Relaxed surfaces of Na3AuGa4Si8O24 (P2)

Miller indices refer to the conventional cell with roughly a = 5.3 Å, b = 8.8 Å, c = 9.4 Å, beta = 104.6°. A slab's termination, or an adsorbate's site, needn't be the most stable one. Unless it was free, the lattice is the bulk crystal's, which may come from another functional.

A (011) slab (2 Au, 8 Ga, 6 Na, 48 O and 16 Si atoms), relaxed in r2SCAN with the first 32 atoms held:
80
Lattice="5.2969 0 0 2.3607 12.6627 0 0 0 27.0561" pbc="T T F"
O 1.806 6.268 11.247
O 4.449 6.38 11.342
O 5.641 12.611 11.299
O 0.581 0.05 11.424
Na 4.117 2.18 11.643
Na 2.648 8.507 11.639
Si 5.811 6.465 12.249
Si 1.978 0.132 12.282
O 3.169 4.267 12.322
O 6.993 10.576 12.336
O 2.145 1.594 12.897
Ga 1.468 3.378 12.893
O 5.978 7.921 12.886
Ga 5.297 9.721 12.905
O 5.787 5.156 13.242
O 4.345 11.529 13.32
O 3.601 9.116 13.736
O 5.064 2.77 13.757
Ga 4.117 4.57 14.137
O 3.497 6.41 14.145
O 4.898 0.049 14.182
Ga 2.648 10.92 14.156
O 2.446 3.652 14.684
O 6.249 10.059 14.729
Si 5.065 1.51 14.806
Si 3.618 7.871 14.797
Au 1.468 5.809 15.43
Na 5.297 12.13 15.419
O 1.13 1.611 15.711
O 4.953 7.994 15.724
O 3.784 1.702 15.826
O 2.355 8.114 15.832
O 3.269 3.237 7.32
O 1.897 9.556 7.344
O 3.714 0.358 7.604
O 2.108 6.658 7.702
Ga 2.472 4.791 8.05
Ga 6.45 11.166 8.019
Si 3.444 1.877 8.203
Si 2.051 8.217 8.265
O 0.823 4.176 8.541
O 4.759 10.468 8.452
Au 3.657 12.368 8.726
Na 5.182 6.167 9.016
O 1.987 1.826 9.083
O 3.39 8.33 9.228
O 4.65 2.089 9.31
O 6.011 8.266 9.273
Si 0.762 2.899 9.529
Si 4.712 9.256 9.555
O 3.383 4.831 9.653
O 7.15 11.051 9.734
O 0.83 3.277 11.084
Si 3.17 5.383 11.134
O 4.62 9.685 11.095
Si 6.987 11.713 11.18
Si 2.417 2.587 15.923
Si 6.252 8.956 15.93
O 3.342 10.984 15.941
O 4.785 4.666 15.966
O 2.184 3.157 17.393
O 6.035 9.499 17.413
Si 4.71 5.094 17.532
Si 3.288 11.402 17.491
O 3.395 6.063 17.802
O 4.621 12.316 17.797
O 7.286 12.395 17.788
Na 0.357 1.854 18.001
O 5.979 6.047 17.953
Na 4.218 8.171 18.03
O 4.712 3.809 18.509
O 3.281 10.149 18.512
Si 2.08 6.122 18.834
Si 5.941 12.439 18.786
Ga 3.071 3.198 19.014
Ga 6.935 9.541 19.024
O 3.487 1.334 19.35
O 2.046 7.682 19.396
O 2.266 4.762 19.727
O 6.119 11.108 19.715

A (011) slab (2 Au, 8 Ga, 6 Na, 48 O and 16 Si atoms), relaxed in r2SCAN with the first 40 atoms held:
80
Lattice="5.2969 0 0 2.3607 12.6627 0 0 0 28.9598" pbc="T T F"
O 5.064 2.77 11.545
O 3.601 9.116 11.524
Ga 4.117 4.57 11.925
O 3.497 6.41 11.933
Ga 2.648 10.92 11.944
O 4.898 0.049 11.97
O 2.446 3.652 12.472
O 6.249 10.059 12.517
Si 5.065 1.51 12.594
Si 3.618 7.871 12.585
Au 1.468 5.809 13.218
Na 5.297 12.13 13.207
O 1.13 1.611 13.499
O 4.953 7.994 13.512
O 3.784 1.702 13.614
O 2.355 8.114 13.62
Si 2.423 2.604 13.738
Si 6.255 8.968 13.738
O 3.335 10.87 13.736
O 4.737 4.5 13.764
O 2.255 3.178 15.22
O 6.088 9.52 15.224
Si 3.168 11.431 15.221
Si 4.615 5.09 15.251
O 3.28 6.011 15.413
O 7.103 12.331 15.361
O 5.878 6.114 15.538
O 4.449 12.443 15.456
Na 5.585 1.907 15.752
Na 4.117 8.243 15.757
Si 1.978 6.195 16.396
O 3.169 10.33 16.436
Si 5.811 12.529 16.363
O 4.632 3.977 16.45
O 3.617 1.321 17
Ga 2.936 3.121 17.019
O 2.145 7.657 17.01
Ga 6.765 9.441 17.006
O 1.984 4.93 17.434
O 5.787 11.219 17.356
O 3.064 4.166 7.603
O 6.892 10.471 7.608
Na 3.548 2.113 8.131
Na 2.163 8.434 8.104
Si 3.04 5.179 8.776
O 1.709 6.203 8.838
Si 6.878 11.48 8.784
O 4.302 6.248 8.914
O 2.858 12.524 8.929
O 5.552 12.507 8.857
Si 1.86 0.067 9.787
Si 5.675 6.412 9.771
O 3.012 4.319 10.216
O 6.857 10.619 10.223
O 1.946 1.611 10.292
O 5.777 7.924 10.355
Ga 1.496 3.356 10.814
O 5.702 5.114 10.846
Ga 5.341 9.694 10.846
O 4.274 11.511 10.942
O 1.274 2.573 18.033
O 5.136 8.836 18.017
Ga 5.54 4.33 18.141
Ga 4.077 10.711 18.077
O 3.684 12.527 18.276
O 2.579 9.75 18.711
O 4.018 3.369 18.752
O 5.107 6.086 18.754
Si 1.332 1.258 19.076
Si 5.177 7.658 19.197
O 5.242 1.299 20.008
O 2.628 1.496 20.009
O 3.847 7.911 20.146
O 6.529 7.915 20.076
Si 2.522 8.93 20.14
Si 3.964 2.439 20.157
Au 2.299 11.931 20.822
Na 3.671 5.493 20.857
O 2.49 9.985 21.332
O 4.1 3.415 21.351

A (001) slab (2 Au, 8 Ga, 6 Na, 48 O and 16 Si atoms), relaxed in r2SCAN with the first 46 atoms held:
80
Lattice="5.2969 0 0 0 8.7622 0 0 0 32.854" pbc="T T F"
O 1.24 5.467 11.701
O 3.888 6.837 11.708
O 4.743 1.7 12.035
O 2.089 1.846 12.021
O 3.617 4.027 11.976
O 0.974 8.278 11.966
Si 0.807 0.976 12.588
Si 3.45 2.56 12.586
Si 1.257 5.372 13.335
Si 3.894 6.963 13.34
O 1.136 3.89 13.938
O 2.592 6.126 13.887
O 5.292 6.287 13.875
O 3.727 8.418 13.97
O 0.808 1.091 14.224
O 3.426 2.371 14.219
Ga 4.404 0.888 15.261
Ga 1.756 2.612 15.261
Au 4.404 4.402 15.261
Na 1.756 7.919 15.261
O 2.704 1.091 16.298
O 0.086 2.371 16.302
O 2.376 3.89 16.583
O 0.919 6.126 16.634
O 3.517 6.287 16.647
O 5.082 8.418 16.552
Si 2.255 5.372 17.187
Si 4.914 6.963 17.181
Si 2.704 0.976 17.933
Si 0.062 2.56 17.935
O 4.066 1.7 18.486
O 1.423 1.846 18.501
O 5.191 4.027 18.545
O 2.537 8.278 18.556
O 2.272 5.467 18.82
O 4.92 6.837 18.814
Na 0.576 0.006 19.832
Na 3.224 3.532 19.832
Ga 0.576 5.286 19.832
Ga 3.224 7.018 19.832
O 4.176 5.467 20.843
O 1.528 6.837 20.849
O 1.257 4.027 21.118
O 3.91 8.278 21.107
O 2.382 1.7 21.177
O 5.025 1.846 21.162
O 4.57 5.885 6.995
O 1.922 6.443 6.995
O 2.694 3.962 7.296
O 0.049 8.366 7.295
Si 3.113 5.516 7.626
Si 0.465 6.812 7.624
O 3.539 1.581 8.055
O 0.892 1.98 8.067
Si 5.004 0.857 8.27
Si 2.358 2.706 8.27
O 3.326 5.787 9.219
O 0.68 6.544 9.216
O 4.904 0.261 9.767
O 2.273 3.298 9.767
Na 2.771 0.122 10.52
Na 0.157 3.421 10.569
Ga 2.678 4.938 10.662
Ga 0.015 7.38 10.658
Si 3.737 0.969 21.714
Si 1.085 2.576 21.695
Si 4.206 5.292 22.485
Si 1.533 6.924 22.517
O 4.236 3.801 23.027
O 2.826 6.038 23.105
O 0.167 6.177 23.068
O 1.519 8.344 23.248
O 3.736 0.985 23.346
O 1.11 2.507 23.295
Ga 4.686 2.373 24.349
Ga 1.971 1.229 24.365
Na 4.846 8.012 24.494
Au 2.433 4.415 24.805
O 0.422 1.179 25.349
O 3.08 2.503 25.339

A (121) slab (4 Au, 16 Ga, 12 Na, 96 O and 32 Si atoms), relaxed in r2SCAN with the first 75 atoms held:
160
Lattice="11.9251 0 0 5.1223 11.9469 0 0 0 27.8261" pbc="T T F"
O 13.775 5.505 11.467
O 16.318 11.43 11.482
O 11.255 4.746 11.635
O 13.815 10.633 11.667
O 4.994 5.803 11.788
O 7.573 11.758 11.835
Si 6.246 4.738 11.905
Si 8.828 10.704 11.93
Au 11.085 2.292 11.975
Na 13.646 8.276 11.965
O 8.768 3.147 12.145
O 11.408 9.102 12.134
O 6.987 1.068 12.222
Ga 9.384 4.985 12.247
O 9.571 7.047 12.235
Si 2.017 1.301 12.333
Si 4.543 7.284 12.322
Ga 11.945 10.94 12.265
Si 12.522 5.308 12.519
O 7.513 5.577 12.532
Si 15.062 11.256 12.525
Ga 5.122 1.643 12.576
Ga 7.683 7.63 12.565
O 10.076 11.512 12.616
O 5.671 3.484 12.709
O 8.238 9.449 12.716
Si 8.228 1.86 12.936
Na 3.422 4.31 12.873
Si 10.824 7.845 12.928
Na 5.983 10.279 12.877
O 9.453 0.767 13.103
O 12.082 6.788 13.066
O 3.258 1.953 13.177
O 5.796 7.914 13.171
O 0.792 1.052 13.411
O 3.285 7.066 13.366
O 13.097 4.411 13.71
O 15.653 10.377 13.717
O 10 4.948 14.088
O 12.482 10.931 14.108
O 10.373 8.266 14.445
O 7.794 2.244 14.46
O 5.291 1.446 14.645
O 7.854 7.506 14.613
O 10.974 2.571 14.813
O 13.517 8.563 14.766
Si 12.229 1.518 14.908
Si 14.77 7.499 14.883
Na 10.245 11.037 14.943
Au 7.683 5.052 14.953
O 5.367 5.907 15.123
O 8.007 11.862 15.112
Ga 3.422 1.753 15.243
O 3.585 3.828 15.2
Ga 5.983 7.745 15.225
O 6.169 9.807 15.213
Si 10.54 4.061 15.311
Si 13.067 10.044 15.3
Si 6.539 2.07 15.503
Si 9.121 8.068 15.497
O 4.112 8.338 15.51
Ga 16.207 10.39 15.543
O 1.552 2.326 15.594
Ga 13.646 4.404 15.555
O 11.639 0.263 15.694
O 14.195 6.244 15.687
Na 9.384 1.093 15.855
Si 4.827 4.62 15.914
Na 11.945 7.07 15.851
Si 7.422 10.606 15.906
O 8.68 9.548 16.044
O 6.051 3.527 16.081
O 14.32 10.674 16.149
O 11.782 4.713 16.155
O 11.809 9.826 16.344
O 13.335 8.033 7.534
O 10.742 1.957 7.599
O 7.454 5.692 8.285
O 9.769 11.561 8.287
Na 5.184 5.672 8.481
O 2.231 2.23 8.581
O 4.841 7.974 8.635
O 10.989 9.211 8.561
Au 7.731 11.664 8.558
Ga 12.3 2.115 8.663
O 8.41 3.159 8.678
Ga 14.861 8.125 8.663
Si 12.232 8.151 8.736
Si 9.663 2.103 8.819
O 0.476 0.273 9.14
O 12.789 4.455 9.199
O 2.881 6.348 9.164
Na 8.812 7.476 9.225
O 15.394 10.382 9.178
Si 7.941 4.619 9.303
O 11.463 6.836 9.313
Si 10.448 10.561 9.318
O 8.939 0.777 9.427
Na 6.57 1.634 9.685
O 10.828 2.843 9.816
Ga 11.129 5.042 9.755
O 13.348 8.872 9.79
Ga 13.674 10.881 9.765
Si 14.113 5.126 9.876
Si 4.776 11.059 9.894
Si 3.051 2.425 9.984
O 3.392 4.025 10.007
Si 5.571 8.356 10.031
O 5.92 9.929 10.097
O 11.789 11.184 10.114
O 9.266 5.16 10.177
O 6.724 4.258 10.399
O 9.365 10.155 10.487
O 4.362 1.718 10.637
O 6.859 7.621 10.665
O 1.765 2.259 11.079
O 4.215 8.238 11.088
O 9.424 3.764 16.483
O 6.844 1.087 16.722
O 9.472 7.051 16.684
O 6.891 7.66 17.067
O 4.214 1.691 17.169
O 4.409 5.052 17.424
O 16.3 10.215 17.533
O 6.967 10.935 17.477
O 1.883 4.285 17.684
Si 5.518 0.983 17.814
Si 8.123 6.916 17.762
O 7.803 5.328 17.89
Si 11.524 10.237 17.95
O 10.303 11.336 17.851
O 9.727 0.552 17.984
Si 8.996 4.221 18.03
O 12.276 6.505 18.003
Ga 14.477 10.461 18.02
Ga 11.948 4.423 18.067
O 13.868 8.706 18.349
Si 3.219 4.849 18.536
Si 5.656 10.626 18.461
Na 2.262 2.058 18.615
O 11.625 2.57 18.552
O 12.789 11.067 18.616
O 8.288 3.017 18.749
O 10.288 4.982 18.706
O 10.836 9.027 18.685
Si 13.36 7.318 18.995
Na 8.515 9.665 19.006
Ga 8.195 1.206 19.148
Si 10.846 1.215 19.061
O 2.866 6.416 19.104
Ga 10.771 7.219 19.142
O 8.871 7.386 19.13
O 0.151 0.1 19.203
O 6.263 1.44 19.176
Na 5.941 3.759 19.298
Au 4.581 7.885 19.329
O 5.995 9.415 19.459
O 3.643 3.816 19.621
O 9.747 1.264 20.276
O 12.325 7.324 20.261

A (011) slab (4 Au, 16 Ga, 12 Na, 96 O and 32 Si atoms), relaxed in r2SCAN with the first 64 atoms held:
160
Lattice="10.5939 0 0 -2.9362 12.6627 0 0 0 27.0561" pbc="T T F"
O 0.554 6.395 11.247
O 5.851 6.395 11.247
O 2.017 0.052 11.299
O 7.314 0.052 11.299
O 3.208 6.283 11.342
O 8.505 6.283 11.342
O 1.78 12.612 11.424
O 7.077 12.612 11.424
Na -0.288 4.156 11.639
Na 5.009 4.156 11.639
Na -1.756 10.483 11.643
Na 3.541 10.483 11.643
Si 1.847 6.197 12.249
Si 7.144 6.197 12.249
O 0.665 2.086 12.336
O 5.962 2.086 12.336
O -0.808 8.395 12.322
O 4.489 8.395 12.322
Si 0.382 12.531 12.282
Si 5.679 12.531 12.282
Ga 2.361 2.942 12.905
Ga 7.658 2.942 12.905
O 1.68 4.742 12.886
O 6.977 4.742 12.886
Ga 0.893 9.285 12.893
Ga 6.19 9.285 12.893
O 0.215 11.069 12.897
O 5.512 11.069 12.897
O 1.871 7.507 13.242
O 7.168 7.507 13.242
O 3.313 1.134 13.32
O 8.61 1.134 13.32
O 4.057 3.546 13.736
O 9.354 3.546 13.736
O 2.593 9.893 13.757
O 7.89 9.893 13.757
O -1.136 6.253 14.145
O 4.161 6.253 14.145
Ga -1.756 8.092 14.137
Ga 3.541 8.092 14.137
Ga -0.288 1.743 14.156
Ga 5.009 1.743 14.156
O -2.537 12.613 14.182
O 2.759 12.613 14.182
O 1.409 2.603 14.729
O 6.706 2.603 14.729
O -0.086 9.011 14.684
O 5.211 9.011 14.684
Si 4.04 4.792 14.797
Si 9.337 4.792 14.797
Si 2.593 11.153 14.806
Si 7.89 11.153 14.806
Na 2.361 0.532 15.419
Na 7.658 0.532 15.419
Au 0.893 6.853 15.43
Au 6.19 6.853 15.43
O 2.705 4.669 15.724
O 8.002 4.669 15.724
O 1.231 11.052 15.711
O 6.528 11.052 15.711
O 0.005 4.548 15.832
O 5.302 4.548 15.832
O -1.423 10.961 15.826
O 3.874 10.961 15.826
O 0.371 3.266 7.303
O -1.03 9.392 7.291
O 5.875 3.078 7.365
O 4.513 9.415 7.355
O -1.792 12.178 7.472
Au 6.714 12.37 7.475
O 5.614 5.972 7.707
O 0.228 6.096 7.68
O 4.551 12.305 7.679
Ga 0.974 1.683 8.042
Ga -0.148 7.916 8.041
Ga 6.754 1.559 8.119
Ga 5.245 7.82 8.079
Si -1.249 10.727 8.177
Si 5.665 4.415 8.277
Si 0.283 4.568 8.277
Si 4.363 10.729 8.306
O 2.787 2.264 8.384
O 8.374 2.229 8.534
O 1.495 8.598 8.467
O 6.881 8.422 8.61
Au 3.518 0.358 8.76
O 0.278 10.924 8.946
Na 7.831 6.443 9.021
Na 2.41 6.617 9.059
O 2.924 10.749 9.109
O 4.29 4.298 9.192
O 1.659 4.478 9.227
O 6.959 4.379 9.333
O -1.015 4.451 9.286
Si 1.565 9.886 9.439
O -2.325 10.514 9.384
O 5.555 10.604 9.434
Si 2.928 3.454 9.53
Si 8.306 3.434 9.599
O 4.267 7.817 9.65
O 5.799 1.495 9.671
O -1.006 7.847 9.663
Si 6.884 9.662 9.651
O 0.476 1.653 9.759
O 1.51 9.509 10.999
O 3.015 3.006 11.063
O 8.375 3.011 11.138
Si -0.814 7.281 11.139
Si 4.491 7.276 11.138
Si 5.97 0.941 11.165
Si 0.653 0.95 11.173
O 6.951 9.232 11.181
O 4.314 1.681 15.94
O 9.614 1.68 15.944
Si 1.405 3.706 15.93
Si 6.703 3.707 15.929
Si -0.057 10.076 15.924
Si 5.242 10.076 15.923
O 2.868 7.996 15.963
O 8.176 7.999 15.969
O 1.623 3.165 17.414
O 6.919 3.165 17.413
O 0.177 9.506 17.394
O 5.474 9.507 17.393
Si 4.369 1.263 17.49
Si 9.667 1.261 17.493
Si 2.948 7.571 17.531
Si 8.248 7.57 17.534
O 0.373 0.268 17.791
O 3.038 0.347 17.796
O 5.67 0.271 17.786
O 8.334 0.347 17.798
O -1.032 6.599 17.805
O 4.264 6.603 17.798
Na 3.437 4.495 18.033
Na 8.738 4.491 18.029
O 1.681 6.615 17.953
O 6.977 6.617 17.951
Na 2.002 10.812 18.004
Na 7.306 10.806 17.997
O 4.376 2.516 18.511
O 9.675 2.513 18.515
O 2.946 8.856 18.505
O 8.245 8.852 18.514
Si 1.719 0.224 18.787
Si 7.013 0.226 18.786
Si 0.284 6.541 18.836
Si 5.578 6.544 18.832
Ga 0.724 3.121 19.025
Ga 6.018 3.124 19.023
Ga -0.707 9.465 19.016
Ga 4.587 9.467 19.014
O 4.168 11.331 19.35
O 0.319 4.981 19.398
O 5.61 4.983 19.394
O -1.122 11.329 19.351
O 1.541 1.555 19.716
O 6.834 1.557 19.715
O 0.099 7.901 19.729
O 5.391 7.903 19.726
